Relaxed structures from a DFT study of an adlayer of CH3O on Mo(111)

They can include metastable forms and reference structures, such as a clean host or a free molecule. Learned potentials proposed many of the starting structures, and made any amorphous part.

A slab (CH3Mo84O), relaxed in rev-vdW-DF2 with the first 42 atoms held:
89
Lattice="11.7814 0 0 -5.8907 10.203 0 0 0 27.5" pbc="T T F"
Mo 9.257 0.486 6
Mo 1.683 1.943 6
Mo 5.891 3.401 6
Mo -1.683 4.859 6
Mo 2.525 6.316 6
Mo 6.732 7.774 6
Mo -0.841 9.231 6
Mo 6.732 0.972 6.909
Mo -0.841 2.429 6.909
Mo 3.366 3.887 6.909
Mo 7.574 5.344 6.909
Mo 0 6.802 6.909
Mo 4.208 8.26 6.909
Mo -3.366 9.717 6.909
Mo 0 0 7.818
Mo 4.208 1.458 7.818
Mo 8.415 2.915 7.818
Mo 0.842 4.373 7.818
Mo 5.049 5.83 7.818
Mo -2.525 7.288 7.818
Mo 1.683 8.745 7.818
Mo 9.257 0.486 8.727
Mo 1.683 1.943 8.727
Mo 5.891 3.401 8.727
Mo -1.683 4.859 8.727
Mo 2.525 6.316 8.727
Mo 6.732 7.774 8.727
Mo -0.841 9.231 8.727
Mo 6.732 0.972 9.636
Mo -0.841 2.429 9.636
Mo 3.366 3.887 9.636
Mo 7.574 5.344 9.636
Mo 0 6.802 9.636
Mo 4.208 8.26 9.636
Mo -3.366 9.717 9.636
Mo 0 0 10.545
Mo 4.208 1.458 10.545
Mo 8.415 2.915 10.545
Mo 0.842 4.373 10.545
Mo 5.049 5.83 10.545
Mo -2.525 7.288 10.545
Mo 1.683 8.745 10.545
Mo 9.258 0.489 11.466
Mo 1.68 1.948 11.464
Mo 5.893 3.401 11.466
Mo -1.681 4.858 11.468
Mo 2.525 6.315 11.467
Mo 6.731 7.776 11.464
Mo -0.843 9.231 11.464
Mo 6.732 0.968 12.396
Mo -0.849 2.438 12.377
Mo 3.364 3.884 12.395
Mo 7.576 5.336 12.398
Mo -0.004 6.796 12.399
Mo 4.212 8.26 12.401
Mo -3.374 9.712 12.397
Mo 11.769 0.018 13.295
Mo 4.203 1.45 13.29
Mo 8.428 2.915 13.304
Mo 0.824 4.364 13.304
Mo 5.045 5.829 13.287
Mo -2.529 7.291 13.292
Mo 1.681 8.739 13.29
Mo 1.661 1.944 14.247
Mo 9.263 0.491 14.254
Mo 5.894 3.396 14.289
Mo -1.681 4.843 14.302
Mo 2.513 6.31 14.281
Mo 6.726 7.77 14.278
Mo -0.847 9.233 14.286
Mo 6.737 0.959 15.018
Mo 3.361 3.872 15.015
Mo 7.57 5.345 15.024
Mo -0.011 6.805 15.025
Mo 4.221 8.27 15.023
Mo -3.4 9.722 15.026
Mo -0.849 2.424 15.11
Mo 4.204 1.457 15.735
Mo 5.041 5.823 15.736
Mo -2.537 7.289 15.741
Mo 1.672 8.74 15.738
Mo 8.335 2.926 15.762
Mo 0.891 4.45 15.766
Mo -5.883 10.196 15.802
O -0.549 1.587 17.052
H 1.09 2.664 17.789
C 0.142 2.193 18.137
H -0.5 2.956 18.607
H 0.408 1.431 18.889

A slab (CH3Mo84O), relaxed in rev-vdW-DF2 with the first 42 atoms held:
89
Lattice="11.7814 0 0 -5.8907 10.203 0 0 0 27.5" pbc="T T F"
Mo 9.257 0.486 6
Mo 1.683 1.943 6
Mo 5.891 3.401 6
Mo -1.683 4.859 6
Mo 2.525 6.316 6
Mo 6.732 7.774 6
Mo -0.841 9.231 6
Mo 6.732 0.972 6.909
Mo -0.841 2.429 6.909
Mo 3.366 3.887 6.909
Mo 7.574 5.344 6.909
Mo 0 6.802 6.909
Mo 4.208 8.26 6.909
Mo -3.366 9.717 6.909
Mo 0 0 7.818
Mo 4.208 1.458 7.818
Mo 8.415 2.915 7.818
Mo 0.842 4.373 7.818
Mo 5.049 5.83 7.818
Mo -2.525 7.288 7.818
Mo 1.683 8.745 7.818
Mo 9.257 0.486 8.727
Mo 1.683 1.943 8.727
Mo 5.891 3.401 8.727
Mo -1.683 4.859 8.727
Mo 2.525 6.316 8.727
Mo 6.732 7.774 8.727
Mo -0.841 9.231 8.727
Mo 6.732 0.972 9.636
Mo -0.841 2.429 9.636
Mo 3.366 3.887 9.636
Mo 7.574 5.344 9.636
Mo 0 6.802 9.636
Mo 4.208 8.26 9.636
Mo -3.366 9.717 9.636
Mo 0 0 10.545
Mo 4.208 1.458 10.545
Mo 8.415 2.915 10.545
Mo 0.842 4.373 10.545
Mo 5.049 5.83 10.545
Mo -2.525 7.288 10.545
Mo 1.683 8.745 10.545
Mo 9.254 0.487 11.466
Mo 1.684 1.944 11.463
Mo 5.894 3.399 11.465
Mo -1.683 4.857 11.467
Mo 2.523 6.318 11.466
Mo 6.733 7.775 11.463
Mo -0.837 9.233 11.467
Mo 6.744 0.965 12.377
Mo -0.847 2.424 12.396
Mo 3.365 3.875 12.397
Mo 7.572 5.338 12.396
Mo 0 6.798 12.395
Mo 4.205 8.258 12.4
Mo -3.363 9.72 12.4
Mo 4.222 1.454 13.297
Mo 8.404 2.898 13.304
Mo 0.84 4.372 13.286
Mo 5.038 5.831 13.293
Mo -2.536 7.289 13.289
Mo 1.678 8.759 13.303
Mo 5.889 10.201 13.291
Mo 5.888 3.386 14.248
Mo 9.234 0.49 14.302
Mo 1.674 1.941 14.277
Mo -1.696 4.854 14.287
Mo 2.515 6.324 14.288
Mo 6.726 7.774 14.281
Mo -0.842 9.241 14.252
Mo -0.844 2.426 15.021
Mo 3.366 3.86 15.022
Mo 7.555 5.341 15.019
Mo -0.017 6.806 15.015
Mo 4.206 8.264 15.027
Mo -3.357 9.733 15.025
Mo 6.724 0.964 15.107
Mo 0.833 4.368 15.735
Mo 5.038 5.831 15.736
Mo -2.529 7.277 15.736
Mo 5.888 10.201 15.742
Mo 4.192 1.468 15.803
Mo 8.474 2.982 15.766
Mo 1.7 8.669 15.761
O 5.851 1.138 17.05
H 6.674 2.918 17.79
C 6.36 1.906 18.134
H 7.22 1.383 18.585
H 5.579 2.042 18.901

A slab (CH3Mo84O), relaxed in rev-vdW-DF2 with the first 42 atoms held:
89
Lattice="11.7814 0 0 -5.8907 10.203 0 0 0 27.5" pbc="T T F"
Mo 9.257 0.486 6
Mo 1.683 1.943 6
Mo 5.891 3.401 6
Mo -1.683 4.859 6
Mo 2.525 6.316 6
Mo 6.732 7.774 6
Mo -0.841 9.231 6
Mo 6.732 0.972 6.909
Mo -0.841 2.429 6.909
Mo 3.366 3.887 6.909
Mo 7.574 5.344 6.909
Mo 0 6.802 6.909
Mo 4.208 8.26 6.909
Mo -3.366 9.717 6.909
Mo 0 0 7.818
Mo 4.208 1.458 7.818
Mo 8.415 2.915 7.818
Mo 0.842 4.373 7.818
Mo 5.049 5.83 7.818
Mo -2.525 7.288 7.818
Mo 1.683 8.745 7.818
Mo 9.257 0.486 8.727
Mo 1.683 1.943 8.727
Mo 5.891 3.401 8.727
Mo -1.683 4.859 8.727
Mo 2.525 6.316 8.727
Mo 6.732 7.774 8.727
Mo -0.841 9.231 8.727
Mo 6.732 0.972 9.636
Mo -0.841 2.429 9.636
Mo 3.366 3.887 9.636
Mo 7.574 5.344 9.636
Mo 0 6.802 9.636
Mo 4.208 8.26 9.636
Mo -3.366 9.717 9.636
Mo 0 0 10.545
Mo 4.208 1.458 10.545
Mo 8.415 2.915 10.545
Mo 0.842 4.373 10.545
Mo 5.049 5.83 10.545
Mo -2.525 7.288 10.545
Mo 1.683 8.745 10.545
Mo 9.257 0.485 11.469
Mo 1.685 1.945 11.468
Mo 5.895 3.394 11.462
Mo -1.685 4.86 11.467
Mo 2.516 6.317 11.461
Mo 6.737 7.78 11.462
Mo -0.841 9.231 11.466
Mo 6.729 0.965 12.405
Mo -0.844 2.424 12.406
Mo 3.366 3.883 12.401
Mo 7.57 5.34 12.399
Mo -0.002 6.799 12.403
Mo 4.206 8.252 12.398
Mo -3.367 9.712 12.404
Mo 5.043 5.826 13.215
Mo 4.201 1.461 13.291
Mo 8.408 2.919 13.291
Mo 0.842 4.369 13.292
Mo -2.532 7.283 13.292
Mo 1.684 8.741 13.292
Mo 5.88 10.198 13.292
Mo 9.245 0.491 14.298
Mo 1.668 1.932 14.296
Mo 5.869 3.433 14.283
Mo -1.678 4.857 14.294
Mo 2.554 6.303 14.28
Mo 6.704 7.743 14.275
Mo -0.849 9.228 14.297
Mo 6.72 0.976 15.02
Mo -0.85 2.426 15.028
Mo 3.376 3.9 15.027
Mo 7.545 5.347 15.024
Mo 0.005 6.799 15.019
Mo 4.209 8.232 15.024
Mo -3.38 9.703 15.019
Mo 4.199 1.447 15.736
Mo 8.406 2.913 15.735
Mo 0.829 4.369 15.738
Mo -2.529 7.285 15.737
Mo 1.672 8.742 15.737
Mo 5.879 10.197 15.735
Mo 5.042 5.835 15.914
O 5.137 6.024 17.768
C 5.431 6.615 19.007
H 5.138 7.679 19
H 6.513 6.544 19.21
H 4.88 6.094 19.806

A slab (CH3Mo84O), relaxed in rev-vdW-DF2 with the first 42 atoms held:
89
Lattice="11.7814 0 0 -5.8907 10.203 0 0 0 27.5" pbc="T T F"
Mo 9.257 0.486 6
Mo 1.683 1.943 6
Mo 5.891 3.401 6
Mo -1.683 4.859 6
Mo 2.525 6.316 6
Mo 6.732 7.774 6
Mo -0.841 9.231 6
Mo 6.732 0.972 6.909
Mo -0.841 2.429 6.909
Mo 3.366 3.887 6.909
Mo 7.574 5.344 6.909
Mo 0 6.802 6.909
Mo 4.208 8.26 6.909
Mo -3.366 9.717 6.909
Mo 0 0 7.818
Mo 4.208 1.458 7.818
Mo 8.415 2.915 7.818
Mo 0.842 4.373 7.818
Mo 5.049 5.83 7.818
Mo -2.525 7.288 7.818
Mo 1.683 8.745 7.818
Mo 9.257 0.486 8.727
Mo 1.683 1.943 8.727
Mo 5.891 3.401 8.727
Mo -1.683 4.859 8.727
Mo 2.525 6.316 8.727
Mo 6.732 7.774 8.727
Mo -0.841 9.231 8.727
Mo 6.732 0.972 9.636
Mo -0.841 2.429 9.636
Mo 3.366 3.887 9.636
Mo 7.574 5.344 9.636
Mo 0 6.802 9.636
Mo 4.208 8.26 9.636
Mo -3.366 9.717 9.636
Mo 0 0 10.545
Mo 4.208 1.458 10.545
Mo 8.415 2.915 10.545
Mo 0.842 4.373 10.545
Mo 5.049 5.83 10.545
Mo -2.525 7.288 10.545
Mo 1.683 8.745 10.545
Mo 9.258 0.485 11.469
Mo 1.686 1.946 11.468
Mo 5.895 3.394 11.462
Mo -1.684 4.86 11.467
Mo 2.518 6.317 11.462
Mo 6.739 7.78 11.462
Mo -0.841 9.232 11.466
Mo 6.73 0.966 12.405
Mo -0.843 2.424 12.405
Mo 3.367 3.884 12.4
Mo 7.571 5.34 12.401
Mo -0.001 6.799 12.403
Mo 4.207 8.252 12.399
Mo -3.366 9.713 12.405
Mo 5.047 5.828 13.217
Mo 4.202 1.462 13.291
Mo 8.41 2.919 13.291
Mo 0.843 4.369 13.292
Mo -2.53 7.284 13.292
Mo 1.684 8.742 13.291
Mo 5.881 10.197 13.291
Mo 9.245 0.492 14.297
Mo 1.668 1.932 14.295
Mo 5.874 3.435 14.283
Mo -1.678 4.858 14.296
Mo 2.551 6.307 14.277
Mo 6.704 7.74 14.277
Mo -0.847 9.229 14.298
Mo 6.721 0.977 15.02
Mo -0.848 2.425 15.028
Mo 3.375 3.9 15.027
Mo 7.546 5.347 15.025
Mo 0.008 6.799 15.021
Mo 4.208 8.232 15.023
Mo -3.379 9.706 15.017
Mo 4.198 1.45 15.736
Mo 8.407 2.91 15.736
Mo 0.83 4.366 15.738
Mo -2.529 7.287 15.737
Mo 1.67 8.744 15.737
Mo 5.879 10.195 15.735
Mo 5.023 5.825 15.912
O 4.764 5.859 17.762
C 4.017 5.968 18.945
H 3.211 5.214 18.955
H 3.566 6.973 19.016
H 4.674 5.806 19.815

A slab (CH3Mo84O), relaxed in rev-vdW-DF2 with the first 42 atoms held:
89
Lattice="11.7814 0 0 -5.8907 10.203 0 0 0 27.5" pbc="T T F"
Mo 9.257 0.486 6
Mo 1.683 1.943 6
Mo 5.891 3.401 6
Mo -1.683 4.859 6
Mo 2.525 6.316 6
Mo 6.732 7.774 6
Mo -0.841 9.231 6
Mo 6.732 0.972 6.909
Mo -0.841 2.429 6.909
Mo 3.366 3.887 6.909
Mo 7.574 5.344 6.909
Mo 0 6.802 6.909
Mo 4.208 8.26 6.909
Mo -3.366 9.717 6.909
Mo 0 0 7.818
Mo 4.208 1.458 7.818
Mo 8.415 2.915 7.818
Mo 0.842 4.373 7.818
Mo 5.049 5.83 7.818
Mo -2.525 7.288 7.818
Mo 1.683 8.745 7.818
Mo 9.257 0.486 8.727
Mo 1.683 1.943 8.727
Mo 5.891 3.401 8.727
Mo -1.683 4.859 8.727
Mo 2.525 6.316 8.727
Mo 6.732 7.774 8.727
Mo -0.841 9.231 8.727
Mo 6.732 0.972 9.636
Mo -0.841 2.429 9.636
Mo 3.366 3.887 9.636
Mo 7.574 5.344 9.636
Mo 0 6.802 9.636
Mo 4.208 8.26 9.636
Mo -3.366 9.717 9.636
Mo 0 0 10.545
Mo 4.208 1.458 10.545
Mo 8.415 2.915 10.545
Mo 0.842 4.373 10.545
Mo 5.049 5.83 10.545
Mo -2.525 7.288 10.545
Mo 1.683 8.745 10.545
Mo 9.262 0.492 11.462
Mo 1.683 1.943 11.466
Mo 5.891 3.401 11.469
Mo -1.681 4.86 11.468
Mo 2.528 6.309 11.462
Mo 6.73 7.775 11.467
Mo -0.85 9.232 11.461
Mo 6.73 0.964 12.399
Mo -0.842 2.425 12.404
Mo 3.363 3.88 12.405
Mo 7.571 5.339 12.406
Mo 0 6.798 12.401
Mo 4.203 8.255 12.399
Mo -3.368 9.714 12.403
Mo 1.677 8.741 13.216
Mo 4.208 1.453 13.292
Mo 8.404 2.91 13.292
Mo 0.834 4.375 13.291
Mo 5.042 5.834 13.291
Mo -2.524 7.284 13.292
Mo 5.883 10.198 13.292
Mo 9.229 0.456 14.274
Mo 1.675 1.94 14.297
Mo 5.878 3.407 14.298
Mo -1.699 4.847 14.297
Mo 2.502 6.348 14.283
Mo 6.737 7.772 14.294
Mo -0.812 9.218 14.28
Mo 6.734 0.944 15.024
Mo -0.856 2.415 15.019
Mo 3.354 3.89 15.02
Mo 7.565 5.342 15.028
Mo 0.009 6.815 15.027
Mo 4.179 8.262 15.023
Mo -3.361 9.714 15.019
Mo 4.197 1.454 15.737
Mo 8.403 2.909 15.735
Mo 0.832 4.362 15.736
Mo 5.04 5.829 15.735
Mo -2.537 7.284 15.738
Mo 5.886 10.2 15.737
Mo 1.679 8.749 15.912
O 1.817 8.935 17.765
H 7.852 0.38 18.997
C 2.233 9.513 18.975
H 3.327 9.421 19.081
H 1.745 8.999 19.819

A slab (C4H12Mo84O4), relaxed in rev-vdW-DF2 with the first 42 atoms held:
104
Lattice="11.7814 0 0 -5.8907 10.203 0 0 0 27.5" pbc="T T F"
Mo 9.257 0.486 6
Mo 1.683 1.943 6
Mo 5.891 3.401 6
Mo -1.683 4.859 6
Mo 2.525 6.316 6
Mo 6.732 7.774 6
Mo -0.841 9.231 6
Mo 6.732 0.972 6.909
Mo -0.841 2.429 6.909
Mo 3.366 3.887 6.909
Mo 7.574 5.344 6.909
Mo 0 6.802 6.909
Mo 4.208 8.26 6.909
Mo -3.366 9.717 6.909
Mo 0 0 7.818
Mo 4.208 1.458 7.818
Mo 8.415 2.915 7.818
Mo 0.842 4.373 7.818
Mo 5.049 5.83 7.818
Mo -2.525 7.288 7.818
Mo 1.683 8.745 7.818
Mo 9.257 0.486 8.727
Mo 1.683 1.943 8.727
Mo 5.891 3.401 8.727
Mo -1.683 4.859 8.727
Mo 2.525 6.316 8.727
Mo 6.732 7.774 8.727
Mo -0.841 9.231 8.727
Mo 6.732 0.972 9.636
Mo -0.841 2.429 9.636
Mo 3.366 3.887 9.636
Mo 7.574 5.344 9.636
Mo 0 6.802 9.636
Mo 4.208 8.26 9.636
Mo -3.366 9.717 9.636
Mo 0 0 10.545
Mo 4.208 1.458 10.545
Mo 8.415 2.915 10.545
Mo 0.842 4.373 10.545
Mo 5.049 5.83 10.545
Mo -2.525 7.288 10.545
Mo 1.683 8.745 10.545
Mo 9.262 0.482 11.472
Mo 1.679 1.944 11.464
Mo 5.893 3.401 11.464
Mo -1.683 4.858 11.469
Mo 2.525 6.318 11.472
Mo 6.733 7.776 11.466
Mo -0.836 9.232 11.464
Mo 6.745 0.963 12.368
Mo -0.827 2.423 12.371
Mo 3.356 3.873 12.387
Mo 7.574 5.335 12.382
Mo -0.001 6.816 12.368
Mo 4.219 8.253 12.369
Mo -3.365 9.718 12.383
Mo 4.224 1.454 13.301
Mo 8.42 2.891 13.316
Mo 0.817 4.379 13.31
Mo 5.039 5.835 13.311
Mo -2.522 7.289 13.312
Mo 1.68 8.747 13.319
Mo 5.879 10.199 13.321
Mo 9.239 0.47 14.216
Mo 5.883 3.392 14.21
Mo -1.69 4.848 14.203
Mo 2.509 6.324 14.201
Mo 6.711 7.777 14.25
Mo -0.836 9.226 14.225
Mo 1.656 1.933 14.255
Mo 3.327 3.857 15.023
Mo 7.563 5.313 15.014
Mo -3.356 9.734 15.024
Mo 6.728 0.973 15.101
Mo -0.837 2.438 15.1
Mo -0.017 6.821 15.093
Mo 4.203 8.237 15.096
Mo 4.192 1.448 15.799
Mo 8.422 2.95 15.808
Mo 0.87 4.39 15.805
Mo 5.084 5.744 15.755
Mo -2.606 7.305 15.75
Mo 1.717 8.71 15.826
Mo -5.81 10.169 15.777
O 5.854 1.123 17.064
O 10.073 2.651 17.07
O 0.396 6.006 17.061
O 3.369 8.464 17.092
H 0.07 9.316 17.642
H 9.974 0.686 17.804
H 3.285 6.487 17.794
H -1.505 5.596 17.851
C 6.039 0.145 18.071
C 10.174 1.723 18.146
C -0.505 5.959 18.165
C 3.474 7.522 18.155
H 7.027 0.273 18.548
H -0.596 1.775 18.586
H -0.606 6.966 18.606
H 4.481 7.577 18.601
H 5.252 0.231 18.842
H 9.436 1.975 18.929
H -0.114 5.272 18.936
H 2.726 7.748 18.936

A slab (C4H12Mo84O4), relaxed in rev-vdW-DF2 with the first 42 atoms held:
104
Lattice="11.7814 0 0 -5.8907 10.203 0 0 0 27.5" pbc="T T F"
Mo 9.257 0.486 6
Mo 1.683 1.943 6
Mo 5.891 3.401 6
Mo -1.683 4.859 6
Mo 2.525 6.316 6
Mo 6.732 7.774 6
Mo -0.841 9.231 6
Mo 6.732 0.972 6.909
Mo -0.841 2.429 6.909
Mo 3.366 3.887 6.909
Mo 7.574 5.344 6.909
Mo 0 6.802 6.909
Mo 4.208 8.26 6.909
Mo -3.366 9.717 6.909
Mo 0 0 7.818
Mo 4.208 1.458 7.818
Mo 8.415 2.915 7.818
Mo 0.842 4.373 7.818
Mo 5.049 5.83 7.818
Mo -2.525 7.288 7.818
Mo 1.683 8.745 7.818
Mo 9.257 0.486 8.727
Mo 1.683 1.943 8.727
Mo 5.891 3.401 8.727
Mo -1.683 4.859 8.727
Mo 2.525 6.316 8.727
Mo 6.732 7.774 8.727
Mo -0.841 9.231 8.727
Mo 6.732 0.972 9.636
Mo -0.841 2.429 9.636
Mo 3.366 3.887 9.636
Mo 7.574 5.344 9.636
Mo 0 6.802 9.636
Mo 4.208 8.26 9.636
Mo -3.366 9.717 9.636
Mo 0 0 10.545
Mo 4.208 1.458 10.545
Mo 8.415 2.915 10.545
Mo 0.842 4.373 10.545
Mo 5.049 5.83 10.545
Mo -2.525 7.288 10.545
Mo 1.683 8.745 10.545
Mo 9.257 0.486 11.464
Mo 1.682 1.946 11.465
Mo 5.885 3.404 11.469
Mo -1.684 4.859 11.468
Mo 2.525 6.319 11.469
Mo 6.738 7.769 11.473
Mo -0.844 9.229 11.466
Mo 6.718 0.967 12.385
Mo -0.837 2.424 12.382
Mo 3.356 3.895 12.37
Mo 7.562 5.333 12.364
Mo -0.008 6.813 12.369
Mo 4.21 8.258 12.385
Mo -3.342 9.705 12.376
Mo 4.182 1.46 13.313
Mo 8.403 2.913 13.306
Mo 0.843 4.395 13.312
Mo 5.041 5.813 13.327
Mo -2.526 7.281 13.32
Mo 1.675 8.737 13.308
Mo -5.867 10.194 13.305
Mo 9.242 0.481 14.231
Mo 1.683 1.948 14.195
Mo 5.874 3.398 14.232
Mo -1.689 4.861 14.189
Mo 2.516 6.299 14.239
Mo 6.743 7.76 14.21
Mo -0.847 9.222 14.266
Mo 6.697 0.968 15.026
Mo -0.829 2.42 15.013
Mo 4.224 8.274 15.024
Mo 3.317 3.881 15.103
Mo 7.564 5.312 15.084
Mo -0.021 6.812 15.096
Mo -3.341 9.695 15.115
Mo 11.752 0.011 15.787
Mo 4.216 1.47 15.808
Mo 8.43 2.817 15.752
Mo 0.767 4.373 15.815
Mo 5.021 5.891 15.772
Mo -2.528 7.237 15.819
Mo 1.731 8.821 15.758
O -4.263 9.996 17.044
O 3.68 3.066 17.069
O 0.095 5.937 17.067
O 8.125 5.989 17.06
H 1.693 2.824 17.705
H -2.395 4.479 17.786
H 1.774 6.811 17.968
C 2.713 3.034 18.109
C 8.598 5.183 18.134
H -4.54 8.234 18.142
C 0.736 6.499 18.206
C -4.149 9.26 18.259
H 2.71 3.999 18.644
H 7.758 4.612 18.567
H 0.17 7.38 18.557
H -3.086 9.207 18.559
H 2.949 2.229 18.827
H -2.743 5.822 18.921
H 0.772 5.755 19.021
H -4.716 9.775 19.053

A slab (C4H12Mo84O4), relaxed in rev-vdW-DF2 with the first 42 atoms held:
104
Lattice="11.7814 0 0 -5.8907 10.203 0 0 0 27.5" pbc="T T F"
Mo 9.257 0.486 6
Mo 1.683 1.943 6
Mo 5.891 3.401 6
Mo -1.683 4.859 6
Mo 2.525 6.316 6
Mo 6.732 7.774 6
Mo -0.841 9.231 6
Mo 6.732 0.972 6.909
Mo -0.841 2.429 6.909
Mo 3.366 3.887 6.909
Mo 7.574 5.344 6.909
Mo 0 6.802 6.909
Mo 4.208 8.26 6.909
Mo -3.366 9.717 6.909
Mo 0 0 7.818
Mo 4.208 1.458 7.818
Mo 8.415 2.915 7.818
Mo 0.842 4.373 7.818
Mo 5.049 5.83 7.818
Mo -2.525 7.288 7.818
Mo 1.683 8.745 7.818
Mo 9.257 0.486 8.727
Mo 1.683 1.943 8.727
Mo 5.891 3.401 8.727
Mo -1.683 4.859 8.727
Mo 2.525 6.316 8.727
Mo 6.732 7.774 8.727
Mo -0.841 9.231 8.727
Mo 6.732 0.972 9.636
Mo -0.841 2.429 9.636
Mo 3.366 3.887 9.636
Mo 7.574 5.344 9.636
Mo 0 6.802 9.636
Mo 4.208 8.26 9.636
Mo -3.366 9.717 9.636
Mo 0 0 10.545
Mo 4.208 1.458 10.545
Mo 8.415 2.915 10.545
Mo 0.842 4.373 10.545
Mo 5.049 5.83 10.545
Mo -2.525 7.288 10.545
Mo 1.683 8.745 10.545
Mo 9.257 0.486 11.466
Mo 1.683 1.947 11.465
Mo 5.89 3.402 11.468
Mo -1.685 4.862 11.467
Mo 2.525 6.319 11.465
Mo 6.741 7.771 11.472
Mo -0.845 9.229 11.47
Mo 6.718 0.962 12.387
Mo -0.836 2.425 12.385
Mo 3.359 3.899 12.368
Mo 7.586 5.338 12.366
Mo -0.011 6.808 12.371
Mo 4.207 8.255 12.388
Mo -3.346 9.71 12.37
Mo 4.183 1.464 13.311
Mo 8.412 2.912 13.31
Mo 0.843 4.391 13.309
Mo 5.049 5.814 13.313
Mo -2.526 7.285 13.329
Mo 1.67 8.735 13.309
Mo -5.878 10.196 13.305
Mo 9.237 0.478 14.237
Mo 1.684 1.946 14.201
Mo 5.877 3.398 14.204
Mo -1.694 4.869 14.228
Mo 2.508 6.302 14.226
Mo 6.735 7.763 14.196
Mo -0.865 9.206 14.275
Mo 6.689 0.962 15.024
Mo -0.828 2.42 15.02
Mo 4.217 8.246 15.021
Mo 3.34 3.903 15.095
Mo 7.569 5.308 15.082
Mo -0.011 6.796 15.106
Mo -3.367 9.727 15.098
Mo 11.755 0.011 15.789
Mo 4.232 1.477 15.807
Mo 8.44 2.824 15.754
Mo 0.781 4.369 15.807
Mo 5.061 5.865 15.802
Mo -2.547 7.283 15.799
Mo 1.726 8.793 15.756
O 3.762 3.102 17.059
O 6.736 5.629 17.061
O 0.258 5.955 17.085
O -4.267 9.939 17.058
H -1.733 5.777 17.713
H 1.822 2.768 17.789
H 6.533 3.681 17.823
H -4.291 7.968 17.787
C 2.832 3.078 18.138
C 6.798 4.707 18.149
C -0.711 5.991 18.116
C -4.132 9.014 18.13
H 2.771 4.08 18.596
H 7.817 4.702 18.575
H -0.708 6.981 18.603
H -3.127 9.11 18.579
H 3.162 2.353 18.903
H 6.088 5.014 18.938
H -0.499 5.214 18.873
H -4.889 9.224 18.907

A slab (C4H12Mo84O4), relaxed in rev-vdW-DF2 with the first 42 atoms held:
104
Lattice="11.7814 0 0 -5.8907 10.203 0 0 0 27.5" pbc="T T F"
Mo 9.257 0.486 6
Mo 1.683 1.943 6
Mo 5.891 3.401 6
Mo -1.683 4.859 6
Mo 2.525 6.316 6
Mo 6.732 7.774 6
Mo -0.841 9.231 6
Mo 6.732 0.972 6.909
Mo -0.841 2.429 6.909
Mo 3.366 3.887 6.909
Mo 7.574 5.344 6.909
Mo 0 6.802 6.909
Mo 4.208 8.26 6.909
Mo -3.366 9.717 6.909
Mo 0 0 7.818
Mo 4.208 1.458 7.818
Mo 8.415 2.915 7.818
Mo 0.842 4.373 7.818
Mo 5.049 5.83 7.818
Mo -2.525 7.288 7.818
Mo 1.683 8.745 7.818
Mo 9.257 0.486 8.727
Mo 1.683 1.943 8.727
Mo 5.891 3.401 8.727
Mo -1.683 4.859 8.727
Mo 2.525 6.316 8.727
Mo 6.732 7.774 8.727
Mo -0.841 9.231 8.727
Mo 6.732 0.972 9.636
Mo -0.841 2.429 9.636
Mo 3.366 3.887 9.636
Mo 7.574 5.344 9.636
Mo 0 6.802 9.636
Mo 4.208 8.26 9.636
Mo -3.366 9.717 9.636
Mo 0 0 10.545
Mo 4.208 1.458 10.545
Mo 8.415 2.915 10.545
Mo 0.842 4.373 10.545
Mo 5.049 5.83 10.545
Mo -2.525 7.288 10.545
Mo 1.683 8.745 10.545
Mo 9.256 0.486 11.463
Mo 1.684 1.945 11.466
Mo 5.886 3.405 11.467
Mo -1.684 4.859 11.47
Mo 2.525 6.318 11.469
Mo 6.737 7.77 11.472
Mo -0.845 9.23 11.465
Mo 6.719 0.967 12.38
Mo -0.837 2.422 12.384
Mo 3.355 3.893 12.373
Mo 7.565 5.333 12.364
Mo -0.009 6.814 12.374
Mo 4.209 8.259 12.381
Mo -3.342 9.707 12.376
Mo 4.183 1.461 13.313
Mo 8.406 2.916 13.306
Mo 0.842 4.393 13.316
Mo 5.042 5.813 13.322
Mo -2.525 7.284 13.32
Mo 1.672 8.736 13.307
Mo -5.868 10.194 13.302
Mo 9.239 0.483 14.233
Mo 1.686 1.94 14.208
Mo 5.879 3.406 14.226
Mo -1.688 4.865 14.199
Mo 2.523 6.3 14.237
Mo 6.744 7.761 14.196
Mo -0.848 9.222 14.271
Mo 6.7 0.975 15.021
Mo -0.822 2.414 15.017
Mo 4.218 8.276 15.015
Mo 3.315 3.878 15.11
Mo 7.568 5.317 15.086
Mo -0.022 6.813 15.102
Mo -3.339 9.7 15.118
Mo 11.748 0.002 15.786
Mo 4.259 1.48 15.807
Mo 8.433 2.817 15.752
Mo 0.79 4.367 15.808
Mo 5.032 5.92 15.772
Mo -2.545 7.257 15.822
Mo 1.724 8.82 15.757
O -4.293 9.832 17.034
O 3.723 3.073 17.071
O 0.156 5.926 17.068
O 8.12 6.005 17.062
H 5.42 4.139 17.67
H -2.41 4.489 17.789
H 1.826 6.873 17.91
H 1.974 1.368 18.134
C 4.475 3.713 18.087
C 8.61 5.218 18.142
C 1.975 0.27 18.248
C 0.834 6.465 18.197
H 3.878 4.521 18.547
H -2.901 10.144 18.538
H 7.774 4.676 18.616
H 0.229 7.272 18.644
H 4.762 2.987 18.869
H -2.697 5.868 18.897
H 0.989 5.675 18.954
H -4.622 10.188 19.046
